Relaxed point defects in BaLu2S4 (Cmcm)

Each is one defect in a periodic cell, named by the atoms that it adds and removes. Nearby atoms may have rearranged, and its site needn't be the most stable one. Unless it was free, the lattice is the bulk crystal's, which may come from another functional.

S in place of one Ba atom (Ba9Lu20S41, charge +1, atomic moments summing to 0.7 μB), loosely relaxed in r2SCAN:
70
Lattice="-9.9217 -6.4693 0 9.9217 -6.4693 0 0 0 13.4548" pbc="T T T"
S -7.928 -6.49 0.016
S 3.936 -6.485 0.003
S 7.939 -6.498 0.016
Lu -1.957 -4.704 0.67
Lu 1.962 -4.696 0.677
Lu -5.969 -4.745 0.897
Lu 5.981 -4.747 0.898
Lu 0.001 -11.122 0.971
S 0.003 -3.064 1.419
S -1.998 -9.512 1.466
S 2.007 -9.517 1.464
S -3.914 -3.097 1.458
S 3.93 -3.097 1.461
S 0.004 -12.115 3.359
Ba -3.852 -7.986 3.361
Ba 3.862 -7.987 3.361
S 0.007 -6.723 3.366
S -5.808 -5.616 3.357
S -1.684 -5.571 3.354
S 1.697 -5.568 3.363
S 5.819 -5.616 3.361
Ba -2.014 -1.418 3.361
Ba 2.023 -1.421 3.36
S -1.998 -9.513 5.256
S 2.008 -9.517 5.259
S -3.916 -3.091 5.258
S 0.004 -3.069 5.302
S 3.929 -3.098 5.26
Lu 0.001 -11.122 5.746
Lu -5.965 -4.744 5.819
Lu 5.981 -4.747 5.824
Lu -1.959 -4.701 6.042
Lu 1.969 -4.703 6.046
S -7.927 -6.488 6.701
S -3.93 -6.495 6.72
S 3.941 -6.487 6.721
S 7.937 -6.497 6.704
S 0.006 -6.425 6.911
Lu -1.976 -8.28 7.607
Lu 1.994 -8.276 7.607
Lu -5.936 -8.213 7.615
Lu 5.943 -8.211 7.613
Lu 0.009 -1.685 7.628
S 0.008 -9.96 8.162
S -3.999 -9.943 8.175
S 4.007 -9.949 8.174
S -1.978 -3.398 8.26
S 1.982 -3.402 8.262
Ba -1.995 -11.484 10.087
Ba 2.006 -11.488 10.089
S -2.017 -7.472 10.09
S 2.024 -7.469 10.088
S -5.957 -7.4 10.087
S 5.968 -7.399 10.087
Ba 0.003 -5.157 10.088
Ba -3.964 -5.088 10.087
Ba 3.976 -5.089 10.086
S 0.004 -0.873 10.087
S -1.979 -3.395 11.913
S 1.987 -3.403 11.911
S 0.005 -9.956 12.012
S -3.999 -9.946 12.002
S 4.008 -9.946 11.997
Lu 0.006 -1.689 12.544
Lu -1.982 -8.276 12.572
Lu 1.992 -8.279 12.57
Lu -5.937 -8.213 12.561
Lu 5.937 -8.207 12.56
S 0.006 -6.428 13.264
S -3.932 -6.488 13.452

S in place of one Lu atom (Ba10Lu19S41, charge +1), loosely relaxed in r2SCAN:
70
Lattice="-9.9217 -6.4693 0 9.9217 -6.4693 0 0 0 13.4548" pbc="T T T"
S -0.005 -6.506 0.015
S -3.914 -6.558 0.066
S 3.904 -6.56 0.063
Lu -5.952 -4.897 0.839
Lu 5.937 -4.899 0.835
Lu -1.997 -4.742 0.855
Lu 1.98 -4.748 0.855
S -0.002 -10.849 1.405
S -4.043 -3.104 1.446
S 4.029 -3.107 1.448
S -0.005 -3.046 1.429
S -1.735 -9.591 1.486
S 1.73 -9.592 1.487
S -0.002 -11.861 3.19
Ba -2.015 -1.479 3.246
Ba 1.999 -1.484 3.248
S 6.008 -5.558 3.348
Ba -3.976 -7.881 3.355
Ba 3.975 -7.878 3.359
S -6.018 -5.565 3.351
S -2.034 -5.504 3.354
S 2.024 -5.506 3.355
Ba -0.008 -7.719 3.487
S -3.986 -2.995 5.241
S -0.007 -2.974 5.226
S 3.98 -2.996 5.241
S -1.969 -9.471 5.253
S 1.964 -9.476 5.252
Lu -5.958 -4.712 5.817
Lu -1.995 -4.675 5.819
Lu 1.982 -4.673 5.818
Lu 5.955 -4.708 5.816
Lu -0.006 -11.098 5.963
S -7.969 -6.437 6.674
S -3.975 -6.446 6.695
S -0.004 -6.441 6.682
S 3.964 -6.441 6.69
S 7.961 -6.442 6.677
Lu -5.944 -8.198 7.608
Lu -2.005 -8.175 7.615
Lu 1.998 -8.176 7.614
Lu 5.927 -8.196 7.609
Lu -0.002 -1.723 7.597
S -3.955 -9.9 8.164
S -0.005 -9.857 8.217
S 3.941 -9.904 8.165
S -2.002 -3.405 8.157
S 1.99 -3.413 8.157
Ba -1.978 -11.557 10.122
Ba 1.965 -11.561 10.12
S -5.913 -7.405 10.076
S 5.905 -7.403 10.075
S -1.985 -7.322 10.063
S 1.978 -7.32 10.063
Ba -3.988 -5.004 10.061
Ba -0.005 -4.959 10.067
Ba 3.986 -5 10.068
S -0.008 -0.955 10.082
S -3.902 -9.956 12.036
S 3.895 -9.959 12.033
S -0.005 -9.915 11.986
S -1.994 -3.461 11.984
S 1.985 -3.465 11.986
Lu 5.93 -8.274 12.549
Lu -1.913 -8.237 12.458
Lu 1.905 -8.239 12.455
Lu -5.941 -8.274 12.552
Lu -0.002 -1.68 12.587
S -7.811 -6.584 13.435
S 7.803 -6.586 13.434

S in place of one Lu atom (Ba10Lu19S41, charge -1), loosely relaxed in r2SCAN:
70
Lattice="-9.9217 -6.4693 0 9.9217 -6.4693 0 0 0 13.4548" pbc="T T T"
S 3.907 -6.554 0.045
S -0.007 -6.507 0.004
Lu -5.935 -4.877 0.817
Lu -2.009 -4.75 0.834
Lu 2.005 -4.78 0.826
Lu 6.054 -4.729 0.86
S -0.001 -3.07 1.421
S 3.984 -3.111 1.415
S 2.077 -9.587 1.55
S -2.255 -9.295 1.452
S -4.002 -3.09 1.454
S 0.246 -10.669 1.913
Ba 2.049 -1.571 3.236
Ba -1.969 -1.436 3.221
Ba -0.051 -7.852 3.274
S -2.022 -5.513 3.345
S 1.98 -5.528 3.345
S 0.224 -12.052 3.441
Ba -4.008 -7.872 3.405
Ba 3.99 -7.851 3.374
S -6.016 -5.576 3.35
S 6.019 -5.56 3.368
S -3.965 -3.012 5.242
S 0.001 -2.984 5.231
S -1.95 -9.5 5.269
S 1.971 -9.457 5.265
S 3.97 -3.042 5.263
Lu -5.969 -4.714 5.801
Lu -1.975 -4.7 5.801
Lu 1.966 -4.715 5.809
Lu 5.973 -4.724 5.818
Lu 0.024 -11.122 5.97
S -7.944 -6.457 6.746
S -3.974 -6.452 6.687
S 0.001 -6.45 6.708
S 3.966 -6.462 6.709
S 7.967 -6.446 6.713
Lu -5.943 -8.212 7.608
Lu -1.995 -8.179 7.63
Lu 1.992 -8.191 7.634
Lu 5.948 -8.213 7.616
Lu -0.003 -1.741 7.61
S -3.949 -9.913 8.167
S 0.002 -9.858 8.246
S 3.957 -9.912 8.166
S -1.995 -3.438 8.159
S 1.981 -3.436 8.156
S -5.938 -7.403 10.05
S 5.927 -7.404 10.071
S -2.002 -7.339 10.063
S 1.985 -7.349 10.082
Ba -3.989 -5.026 10.103
Ba -0.013 -5.006 10.087
Ba 3.973 -5.032 10.066
S -0.007 -0.957 10.085
Ba -1.965 -11.538 10.156
Ba 1.963 -11.542 10.159
S -3.964 -9.969 11.94
S -0.004 -9.913 12.018
S 3.924 -9.935 11.999
S 1.966 -3.473 11.965
S -1.983 -3.443 11.978
Lu -5.958 -8.269 12.529
Lu -1.955 -8.285 12.535
Lu 1.904 -8.276 12.509
Lu 5.936 -8.227 12.577
Lu -0.003 -1.656 12.614
S -7.796 -6.587 13.401
S 7.818 -6.572 13.436
S -3.954 -6.457 13.351

S in place of one Lu atom (Ba10Lu19S41, charge -3), loosely relaxed in r2SCAN:
70
Lattice="-9.9217 -6.4693 0 9.9217 -6.4693 0 0 0 13.4548" pbc="T T T"
S 0.03 -6.434 -0.001
S 7.698 -6.777 0.311
Lu -6.041 -4.72 0.878
Lu -1.973 -4.74 0.88
Lu 2.002 -4.691 0.901
Lu 6.117 -4.697 0.914
S 2.089 -9.415 1.428
S -2.151 -9.287 1.511
S -3.983 -3.126 1.495
S 4.005 -3.063 1.483
S 0.017 -3.004 1.468
Ba 0.009 -8.105 3.228
Ba 3.984 -7.918 3.345
Ba 1.963 -1.347 3.311
Ba -4.006 -7.863 3.421
S -1.923 -5.602 3.365
S 1.945 -5.616 3.365
S -5.959 -5.513 3.393
S 5.922 -5.537 3.411
Ba -1.979 -1.378 3.351
S -0.012 -12.043 3.481
S -1.996 -9.478 5.31
S 1.998 -9.477 5.315
S -3.964 -3.035 5.297
S 0.003 -3.042 5.264
S 3.938 -3.039 5.278
Lu -0.007 -11.22 5.814
Lu -1.977 -4.751 5.805
Lu 1.97 -4.757 5.806
Lu -5.969 -4.719 5.849
Lu 5.956 -4.715 5.844
S -3.979 -6.469 6.725
S -7.93 -6.463 6.809
S -0.001 -6.461 6.767
S 3.972 -6.466 6.755
S 7.908 -6.48 6.801
Lu -5.967 -8.213 7.628
Lu -0.004 -1.765 7.618
Lu -1.969 -8.192 7.656
Lu 1.977 -8.209 7.675
Lu 5.932 -8.229 7.66
S -3.978 -9.892 8.191
S 0.011 -9.895 8.196
S 3.944 -9.934 8.226
S -1.997 -3.466 8.17
S 1.983 -3.464 8.171
Ba -1.971 -11.543 10.021
S -5.915 -7.407 10.081
S 5.932 -7.398 10.114
S -1.991 -7.328 10.089
S 1.987 -7.31 10.113
Ba 3.968 -5.01 10.132
S -0.019 -1.027 10.085
Ba 1.946 -11.608 10.209
Ba -3.96 -5.027 10.15
Ba -0.001 -4.968 10.161
S 0.144 -9.589 11.676
S -3.937 -9.953 11.968
S 3.954 -9.927 11.97
S -1.955 -3.405 12.023
S 1.973 -3.398 12.023
Lu -1.978 -8.267 12.598
Lu 5.937 -8.268 12.62
Lu -5.908 -8.243 12.591
S -0.621 -11.28 12.71
Lu 2.105 -8.134 12.651
Lu -0.009 -1.481 12.684
S -7.708 -6.578 13.449
S -3.922 -6.427 13.367
S 4 -6.399 13.435

S in place of one Lu atom (Ba10Lu19S41, charge -2, atomic moments summing to 0.7 μB), loosely relaxed in r2SCAN:
70
Lattice="-9.9217 -6.4693 0 9.9217 -6.4693 0 0 0 13.4548" pbc="T T T"
S -7.724 -6.607 0.035
S 0.001 -6.424 0
S 7.722 -6.652 0.148
Lu -6.051 -4.695 0.905
Lu -1.979 -4.702 0.917
Lu 1.977 -4.704 0.922
Lu 6.036 -4.691 0.923
S -2.12 -9.361 1.443
S 2.079 -9.396 1.424
S -3.978 -3.068 1.478
S 3.969 -3.052 1.479
S 0.005 -2.997 1.475
Ba -0.005 -8.12 3.224
Ba -1.969 -1.331 3.344
Ba 1.957 -1.328 3.34
Ba -3.982 -7.894 3.386
Ba 3.971 -7.91 3.367
S -1.928 -5.616 3.367
S 1.927 -5.62 3.369
S -5.929 -5.52 3.397
S 5.911 -5.524 3.406
S -0.005 -12.01 3.468
S -1.996 -9.483 5.311
S 1.993 -9.484 5.311
S -3.955 -3.037 5.281
S -0.001 -3.042 5.253
S 3.949 -3.037 5.276
Lu -0.004 -11.226 5.818
Lu -1.973 -4.754 5.808
Lu 1.97 -4.75 5.809
Lu -5.962 -4.716 5.852
Lu 5.956 -4.714 5.854
S -3.974 -6.473 6.741
S -7.921 -6.471 6.802
S 0.003 -6.469 6.779
S 3.966 -6.467 6.759
S 7.912 -6.477 6.806
Lu -5.955 -8.225 7.625
Lu 5.94 -8.23 7.636
Lu -0.001 -1.772 7.604
Lu -1.972 -8.215 7.655
Lu 1.972 -8.224 7.659
S -3.966 -9.914 8.214
S -0.002 -9.914 8.212
S 3.954 -9.928 8.221
S -1.993 -3.464 8.169
S 1.987 -3.466 8.174
Ba -1.966 -11.576 10.093
Ba 1.964 -11.591 10.135
S -5.917 -7.405 10.086
S 1.962 -7.357 10.121
S 5.922 -7.399 10.097
S -1.98 -7.348 10.111
Ba -3.958 -5.024 10.122
Ba -0.006 -4.989 10.13
Ba 3.961 -5.03 10.125
S -0.006 -1.014 10.079
S 0.019 -9.626 11.736
S -3.915 -9.942 11.976
S 3.929 -9.924 11.974
S -1.963 -3.417 12.02
S 1.965 -3.42 12.02
Lu -5.922 -8.254 12.575
Lu 5.931 -8.253 12.584
Lu -2.085 -8.114 12.642
Lu 0.01 -1.593 12.635
Lu 2.088 -8.113 12.652
S -0.182 -11.331 12.867
S -3.975 -6.39 13.398
S 3.977 -6.4 13.417

Ba in place of one S atom (Ba11Lu20S39, charge +2), loosely relaxed in r2SCAN:
70
Lattice="-9.9217 -6.4693 0 9.9217 -6.4693 0 0 0 13.4548" pbc="T T T"
S -3.963 -6.501 0.034
S 3.966 -6.503 0.031
Lu 0.001 -11.222 0.823
Lu -5.971 -4.755 0.92
Lu -1.985 -4.764 0.883
Lu 1.985 -4.762 0.882
Lu 5.967 -4.756 0.921
S -1.944 -9.513 1.45
S 1.944 -9.509 1.452
S -3.988 -3.073 1.476
S 0.002 -3.077 1.464
S 3.992 -3.07 1.474
S 0.002 -12.119 3.257
Ba -3.965 -7.869 3.347
Ba 3.969 -7.872 3.35
Ba -2.008 -1.515 3.318
Ba 2.009 -1.516 3.32
Ba -0.002 -7.851 3.375
S -6.029 -5.544 3.395
S -1.992 -5.535 3.378
S 1.995 -5.537 3.376
S 6.031 -5.544 3.397
S -4 -2.969 5.269
S 0.002 -2.979 5.27
S 4.007 -2.97 5.267
S -1.8 -9.449 5.487
S 1.803 -9.45 5.484
Lu 0.001 -11.407 5.613
Lu -6.051 -4.654 5.84
Lu 1.996 -4.652 5.813
Lu 6.054 -4.657 5.843
Lu -1.988 -4.647 5.814
S -4.147 -6.305 6.661
S 4.143 -6.306 6.657
S 0 -6.512 6.849
S -7.998 -6.376 6.847
S 8.006 -6.369 6.863
Lu -2.422 -7.857 7.468
Lu 2.418 -7.861 7.469
Lu -6.021 -8.206 7.604
Lu 6.017 -8.198 7.602
Lu 0.003 -1.735 7.628
S -3.911 -9.867 8.211
S 3.914 -9.864 8.208
S -1.987 -3.437 8.186
S 1.99 -3.446 8.186
Ba -0.025 -9.338 8.974
S -1.986 -7.389 10.019
S 1.967 -7.401 10.017
S -5.785 -7.496 10.11
S 5.784 -7.502 10.112
Ba 0 -4.965 10.073
Ba 3.977 -4.952 10.086
Ba -3.973 -4.945 10.089
S 0.008 -0.982 10.121
Ba -7.757 -5.355 10.26
Ba 7.767 -5.365 10.26
S 0.004 -9.941 11.895
S -3.935 -9.951 12.02
S 3.94 -9.948 12.022
S -2.001 -3.465 12.007
S 2.004 -3.464 12.005
Lu -5.914 -8.268 12.607
Lu 5.922 -8.267 12.612
Lu -2.022 -8.212 12.601
Lu 2.023 -8.214 12.602
Lu 0.003 -1.809 12.602
S -7.928 -6.502 13.419
S 0.002 -6.506 13.416
S 7.93 -6.499 13.418

Ba in place of one S atom (Ba11Lu20S39, charge +4), relaxed in r2SCAN:
70
Lattice="-9.9217 -6.4693 0 9.9217 -6.4693 0 0 0 13.4548" pbc="T T T"
S -0.008 -6.454 0.038
S -3.992 -6.491 0.056
S 3.981 -6.487 0.068
S 8.018 -6.461 0.057
Lu 0.037 -11.061 0.175
Lu -2.024 -4.73 0.827
Lu 2.002 -4.719 0.845
Lu -6.041 -4.765 0.902
Lu 5.968 -4.737 0.872
S -1.851 -9.548 1.41
S -4.078 -3.073 1.43
S -0.003 -3.033 1.427
S 1.783 -9.608 1.463
S 4.039 -3.046 1.45
Ba -0.599 -11.438 3.364
Ba 3.935 -7.878 3.364
Ba -3.973 -7.811 3.364
Ba 0.005 -7.591 3.364
S 6.277 -5.672 3.363
S -6.26 -5.648 3.363
S -2.07 -5.399 3.364
S 2.085 -5.424 3.364
Ba -2.114 -1.933 3.364
Ba 2.053 -1.768 3.365
S 1.784 -9.609 5.264
S -1.849 -9.548 5.318
S -4.077 -3.073 5.298
S -0.003 -3.035 5.301
S 4.04 -3.047 5.277
Lu -6.04 -4.765 5.825
Lu -2.024 -4.73 5.901
Lu 2.003 -4.72 5.883
Lu 5.969 -4.738 5.856
Lu 0.038 -11.063 6.552
S -3.993 -6.492 6.67
S -0.009 -6.455 6.69
S 3.982 -6.487 6.66
S 8.019 -6.462 6.669
S -7.99 -6.472 6.78
Lu -5.936 -8.237 7.639
Lu 5.91 -8.242 7.634
Lu -2.038 -8.112 7.671
Lu 2.014 -8.129 7.653
Lu -0.002 -1.797 7.655
S -3.922 -9.914 8.165
S 3.903 -9.907 8.152
S -2.02 -3.433 8.197
S 2.006 -3.447 8.197
S -0.005 -9.678 8.526
Ba -2.052 -11.58 10.092
Ba 2.054 -11.596 10.091
S -5.889 -7.429 10.091
S 5.903 -7.422 10.091
S -2.038 -7.273 10.091
S 2.024 -7.293 10.091
Ba -4.017 -4.971 10.092
Ba -0.004 -4.999 10.091
Ba 3.998 -4.989 10.092
S -0.013 -0.905 10.091
S -0.003 -9.677 11.655
S -3.921 -9.913 12.018
S 3.904 -9.906 12.03
S -2.019 -3.432 11.986
S 2.006 -3.446 11.986
Lu -5.935 -8.237 12.542
Lu 5.911 -8.241 12.549
Lu -2.036 -8.111 12.511
Lu 2.014 -8.128 12.529
Lu -0.002 -1.796 12.527
S -7.99 -6.47 13.399

Ba in place of one S atom (Ba11Lu20S39, charge +3, atomic moments summing to 0.4 μB), relaxed in r2SCAN:
70
Lattice="-9.9217 -6.4693 0 9.9217 -6.4693 0 0 0 13.4548" pbc="T T T"
S -3.954 -6.511 0.02
S 3.958 -6.509 0.019
Lu -0.001 -11.211 0.824
Lu -5.968 -4.752 0.926
Lu -1.989 -4.755 0.89
Lu 1.988 -4.755 0.889
Lu 5.967 -4.752 0.926
S -1.945 -9.509 1.444
S 1.946 -9.51 1.445
S -3.993 -3.073 1.479
S 0.001 -3.08 1.465
S 3.994 -3.073 1.477
S 0.001 -12.129 3.241
Ba -3.965 -7.866 3.344
Ba 3.965 -7.867 3.345
Ba -2.013 -1.508 3.305
Ba 2.016 -1.507 3.306
Ba 0 -7.853 3.368
S -6.028 -5.538 3.402
S -1.992 -5.536 3.383
S 1.993 -5.537 3.381
S 6.03 -5.539 3.402
S -4.002 -2.969 5.274
S 0.003 -2.961 5.271
S 4.007 -2.97 5.275
S -1.788 -9.446 5.494
S 1.791 -9.447 5.493
Lu -0.001 -11.41 5.579
Lu -6.054 -4.634 5.831
Lu -1.98 -4.63 5.802
Lu 1.986 -4.634 5.799
Lu 6.058 -4.634 5.831
S -4.154 -6.303 6.657
S 4.156 -6.302 6.656
S -0.001 -6.51 6.83
S -8.007 -6.358 6.876
S 8.011 -6.357 6.883
Lu -2.418 -7.843 7.462
Lu 2.417 -7.842 7.461
Lu -6.026 -8.212 7.613
Lu 6.024 -8.21 7.611
Lu 0.002 -1.741 7.642
S -3.898 -9.858 8.208
S 3.897 -9.856 8.207
S -1.985 -3.444 8.187
S 1.987 -3.45 8.185
Ba -0.012 -9.366 8.981
S -1.966 -7.4 10.004
S 1.957 -7.408 10.002
S -5.765 -7.51 10.111
S 5.766 -7.514 10.112
Ba -3.97 -4.952 10.096
Ba 0.001 -4.977 10.084
Ba 3.97 -4.958 10.095
S 0.005 -0.96 10.124
Ba -7.726 -5.381 10.278
Ba 7.733 -5.387 10.28
S 0.003 -9.97 11.882
S -3.94 -9.948 12.022
S 3.94 -9.948 12.024
S -1.997 -3.466 12.008
S 2 -3.468 12.007
Lu -5.924 -8.271 12.614
Lu 5.926 -8.272 12.617
Lu -2.01 -8.225 12.586
Lu 2.012 -8.224 12.588
Lu 0.004 -1.809 12.607
S -7.93 -6.501 13.435
S 0 -6.503 13.411
S 7.931 -6.504 13.435

Lu in place of one S atom (Ba10Lu21S39, charge +1), relaxed in r2SCAN:
70
Lattice="-9.9217 -6.4693 0 9.9217 -6.4693 0 0 0 13.4548" pbc="T T T"
S -7.982 -6.352 -0.001
Lu -2.148 -4.591 0.776
Lu 2.163 -4.571 0.773
Lu -0.001 -11.059 0.871
Lu -5.976 -4.659 0.87
Lu 5.986 -4.654 0.869
Lu 0.033 -7.05 1.434
S 0.002 -3.07 1.409
S -1.849 -9.188 1.48
S 1.85 -9.193 1.478
S -4.016 -2.923 1.457
S 4.026 -2.914 1.458
S -1.756 -5.795 3.154
S 1.762 -5.785 3.152
S -5.924 -5.51 3.331
S 5.918 -5.511 3.329
Ba -1.97 -1.344 3.321
Ba 1.969 -1.345 3.324
S 0 -11.874 3.381
Ba -3.977 -7.912 3.41
Ba 3.973 -7.917 3.41
Ba -0.02 -8.315 4.064
S -3.908 -3.101 5.22
S 0.001 -3.077 5.189
S 3.907 -3.099 5.22
S -2.108 -9.686 5.419
S 2.104 -9.674 5.406
Lu -1.943 -4.785 5.736
Lu 1.943 -4.785 5.74
Lu -5.844 -4.823 5.854
Lu 5.836 -4.825 5.856
Lu 0 -11.369 5.959
S -3.926 -6.581 6.618
S 3.924 -6.584 6.619
S -7.934 -6.577 6.687
S 7.932 -6.577 6.687
S 0 -6.547 6.696
Lu -5.982 -8.287 7.608
Lu 5.98 -8.287 7.607
Lu -0.004 -1.838 7.617
Lu -2.027 -8.277 7.672
Lu 2.02 -8.278 7.665
S -1.978 -3.554 8.111
S 1.974 -3.552 8.112
S -4.014 -9.978 8.204
S -0.003 -9.957 8.219
S 4.008 -9.975 8.201
S -5.956 -7.368 10.039
S 5.958 -7.373 10.04
S -1.986 -7.302 10.038
S 1.983 -7.301 10.033
Ba -3.98 -4.998 10.136
Ba -0.002 -4.974 10.133
Ba 3.981 -5.001 10.14
S -0.001 -0.921 10.055
Ba -1.979 -11.496 10.164
Ba 1.977 -11.496 10.16
S -1.991 -3.34 11.946
S 1.991 -3.342 11.941
S -3.988 -9.835 11.999
S 3.988 -9.839 11.998
S 0.004 -9.696 12.027
Lu -5.969 -8.095 12.542
Lu -2.133 -8.089 12.466
Lu 2.138 -8.085 12.456
Lu 5.968 -8.097 12.543
Lu 0.003 -1.674 12.571
S 7.982 -6.353 13.448
S -4.085 -6.35 13.382
S 4.088 -6.338 13.374

Lu in place of one S atom (Ba10Lu21S39, charge +3), relaxed in r2SCAN:
70
Lattice="-9.9217 -6.4693 0 9.9217 -6.4693 0 0 0 13.4548" pbc="T T T"
S -3.951 -6.493 0.031
S -0.002 -6.485 0.038
S 3.966 -6.477 -0.001
S 7.953 -6.447 0.076
Lu 0.14 -11.217 0.566
Lu -1.977 -4.739 0.85
Lu 5.82 -4.73 0.752
Lu -5.949 -4.726 0.864
Lu 1.992 -4.706 0.904
S 1.931 -9.534 1.443
S -3.987 -3.048 1.421
S 0.027 -3.038 1.439
S -1.948 -9.526 1.463
S 3.981 -3.002 1.478
Lu -1.692 -11.161 3.363
Ba 3.94 -8.039 3.363
Ba -4.024 -7.748 3.365
Ba 0.063 -7.711 3.364
S 5.955 -5.655 3.366
S -6.043 -5.482 3.363
S -1.986 -5.457 3.364
S 2.123 -5.548 3.365
Ba -2.001 -1.799 3.365
Ba 1.893 -1.316 3.364
S -1.948 -9.529 5.265
S 1.933 -9.529 5.285
S -3.987 -3.049 5.305
S 0.028 -3.039 5.289
S 3.981 -3.004 5.251
Lu 1.993 -4.707 5.826
Lu -5.95 -4.726 5.861
Lu -1.977 -4.74 5.878
Lu 5.82 -4.731 5.977
Lu 0.141 -11.218 6.156
S 7.954 -6.449 6.65
S -3.951 -6.494 6.693
S -0.002 -6.486 6.691
S 3.966 -6.477 6.732
S -7.908 -6.492 6.766
Lu -5.939 -8.227 7.64
Lu 1.998 -8.193 7.643
Lu 5.961 -8.226 7.636
Lu 0.007 -1.792 7.645
Lu -1.979 -8.146 7.677
S -3.925 -9.894 8.204
S 3.959 -9.902 8.188
S 2.007 -3.453 8.184
S -1.982 -3.442 8.197
S -0.014 -9.848 8.292
Ba -1.985 -11.561 10.09
Ba 2.022 -11.547 10.091
S -5.907 -7.402 10.091
S 1.986 -7.361 10.092
S 5.951 -7.398 10.09
S -1.99 -7.326 10.09
Ba -3.981 -5 10.093
Ba 0.022 -5.011 10.091
Ba 3.978 -5.044 10.09
S 0.012 -0.923 10.091
S -0.013 -9.846 11.887
S -3.924 -9.895 11.98
S 3.959 -9.899 11.994
S 2.009 -3.454 12
S -1.98 -3.441 11.985
Lu -5.938 -8.228 12.542
Lu 1.998 -8.192 12.541
Lu 5.963 -8.224 12.544
Lu -1.978 -8.145 12.504
Lu 0.01 -1.791 12.537
S -7.908 -6.491 13.414

Lu in place of one S atom (Ba10Lu21S39, charge +5), relaxed in r2SCAN:
70
Lattice="-9.9217 -6.4693 0 9.9217 -6.4693 0 0 0 13.4548" pbc="T T T"
S -4 -6.497 0.009
S -0.014 -6.495 0.037
S 3.939 -6.518 0.047
Lu -0.154 -11.116 0.376
S -8.103 -6.465 0.433
Lu 1.975 -4.753 0.826
Lu -5.848 -4.743 0.757
Lu 5.966 -4.771 0.883
Lu -2.009 -4.729 0.874
S -0.043 -3.067 1.436
S 4.021 -3.084 1.423
S -1.887 -9.571 1.461
S 1.863 -9.575 1.504
S -4.033 -3.028 1.459
Lu 1.698 -11.242 3.356
Ba -3.928 -8.026 3.363
Ba 3.987 -7.73 3.362
Ba -0.067 -7.64 3.362
S -5.967 -5.625 3.363
S 6.162 -5.576 3.362
S -2.157 -5.494 3.362
S 2 -5.411 3.362
Ba 2.046 -1.944 3.364
Ba -2.02 -1.619 3.362
S 1.862 -9.582 5.216
S -1.886 -9.57 5.265
S -0.041 -3.066 5.289
S 4.021 -3.085 5.303
S -4.033 -3.029 5.264
Lu 5.969 -4.77 5.841
Lu 1.974 -4.754 5.899
Lu -2.009 -4.728 5.851
Lu -5.851 -4.743 5.966
Lu -0.154 -11.119 6.345
S -8.1 -6.468 6.307
S -4.001 -6.497 6.715
S -0.017 -6.497 6.685
S 3.939 -6.518 6.672
S 7.916 -6.488 6.778
Lu -5.926 -8.285 7.64
Lu 5.919 -8.239 7.643
Lu -0.045 -1.797 7.629
Lu -2.031 -8.168 7.654
Lu 1.978 -8.124 7.679
S -3.953 -9.925 8.175
S 3.877 -9.917 8.182
S -2.03 -3.455 8.185
S 1.974 -3.422 8.186
S -0.011 -9.79 8.404
Ba 1.991 -11.549 10.087
S -5.982 -7.404 10.091
S 5.85 -7.439 10.089
S -2.007 -7.343 10.089
S 1.974 -7.323 10.087
Ba 7.858 -5.145 10.088
Ba -4.003 -5.038 10.088
Ba -0.029 -4.992 10.089
Ba 3.961 -5.002 10.091
S 0.017 -0.92 10.09
S -0.01 -9.79 11.77
S -3.949 -9.924 12.004
S 3.879 -9.918 11.996
S -2.029 -3.455 11.994
S 1.974 -3.42 11.995
Lu -5.923 -8.287 12.54
Lu -2.027 -8.167 12.523
Lu 5.921 -8.239 12.535
Lu 1.98 -8.125 12.494
Lu -0.046 -1.796 12.552
S 7.916 -6.486 13.4

Lu in place of one S atom (Ba10Lu21S39, charge +2, atomic moments summing to 0.5 μB), relaxed in r2SCAN:
70
Lattice="-9.9217 -6.4693 0 9.9217 -6.4693 0 0 0 13.4548" pbc="T T T"
Lu -2.156 -4.56 0.798
Lu 2.161 -4.559 0.793
Lu 0.001 -11.063 0.877
Lu -5.979 -4.644 0.886
Lu 5.98 -4.644 0.885
S 0.002 -3.068 1.409
S -1.841 -9.189 1.474
S 1.842 -9.189 1.473
Lu 0.014 -7.049 1.456
S -4.024 -2.906 1.461
S 4.024 -2.904 1.461
S -1.752 -5.792 3.143
S 1.755 -5.791 3.144
S -5.916 -5.504 3.329
S 5.916 -5.506 3.327
Ba -1.962 -1.331 3.346
Ba 1.961 -1.331 3.346
S 0 -11.861 3.379
Ba -3.971 -7.912 3.435
Ba 3.969 -7.914 3.44
Ba -0.006 -8.316 4.09
S -3.9 -3.107 5.215
S 0.001 -3.085 5.184
S 3.902 -3.105 5.215
S -2.105 -9.685 5.417
S 2.105 -9.684 5.413
Lu -1.939 -4.789 5.747
Lu 1.939 -4.788 5.748
Lu -5.84 -4.821 5.861
Lu 5.838 -4.82 5.86
Lu -0.001 -11.375 5.967
S -3.927 -6.578 6.621
S 3.927 -6.579 6.619
S -7.93 -6.579 6.688
S 0 -6.551 6.705
S 7.929 -6.579 6.688
Lu -5.978 -8.293 7.601
Lu 5.977 -8.293 7.598
Lu -0.001 -1.841 7.607
Lu -2.029 -8.279 7.67
Lu 2.026 -8.279 7.666
S -1.979 -3.55 8.108
S 1.976 -3.55 8.109
S -4.011 -9.978 8.207
S -0.002 -9.951 8.217
S 4.007 -9.976 8.207
S -5.956 -7.374 10.039
S 5.957 -7.379 10.038
S -1.977 -7.297 10.039
S 1.977 -7.295 10.035
Ba -1.97 -11.511 10.141
Ba 1.97 -11.509 10.139
Ba -3.979 -5.005 10.114
Ba 0.001 -4.97 10.099
Ba 3.98 -5.006 10.115
S 0.001 -0.938 10.055
S 1.989 -3.343 11.95
S -3.982 -9.84 12.002
S 3.983 -9.84 12.003
S 0.001 -9.697 12.026
S -1.987 -3.347 11.951
Lu -2.127 -8.1 12.443
Lu 2.128 -8.099 12.436
Lu -5.965 -8.108 12.524
Lu 5.969 -8.112 12.523
Lu -0.001 -1.68 12.562
S -4.087 -6.337 13.372
S 4.09 -6.333 13.362
S -7.97 -6.351 13.453
S 7.97 -6.346 13.45
